Relaxed structures: Pd3Bi with Fe on 5 of 24 Pd sites

The cell and atoms relaxed within their starting symmetry. The learned potential PET-MAD chose the sites of any additives.

The crystal (Bi8Fe5Pd19), relaxed in r2SCAN:
{"group": "Cm", "cell": {"a": 10.074, "b": 11.624, "c": 10.51, "beta": 117.06}, "sites": [["Bi", "2a", 0.0001, 0.5, 0.4964], ["Bi", "2a", 0.2234, 0.5, 0.9892], ["Bi", "2a", 0.2661, 0, 0.005], ["Bi", "2a", 0.4978, 0.5, 0.5075], ["Bi", "4b", 0.2092, 0.2566, 0.2524], ["Bi", "4b", 0.295, 0.2489, 0.7463], ["Fe", "2a", 0.1739, 0, 0.2358], ["Fe", "4b", 0.006, 0.1105, 0.0178], ["Fe", "4b", 0.4704, 0.3896, 0.2401], ["Pd", "2a", 0.2018, 0.5, 0.2503], ["Pd", "2a", 0.2969, 0, 0.7457], ["Pd", "2a", 0.3094, 0.5, 0.7694], ["Pd", "4b", 0.0386, 0.373, 0.7397], ["Pd", "4b", 0.0457, 0.1258, 0.7666], ["Pd", "4b", 0.2454, 0.1213, 0.4851], ["Pd", "4b", 0.2477, 0.3752, 0.5053], ["Pd", "4b", 0.2584, 0.2593, 0.0046], ["Pd", "4b", 0.4529, 0.1301, 0.2512], ["Pd", "4b", 0.4966, 0.1379, 0.9974], ["Pd", "4b", 0.4993, 0.261, 0.4941]]}
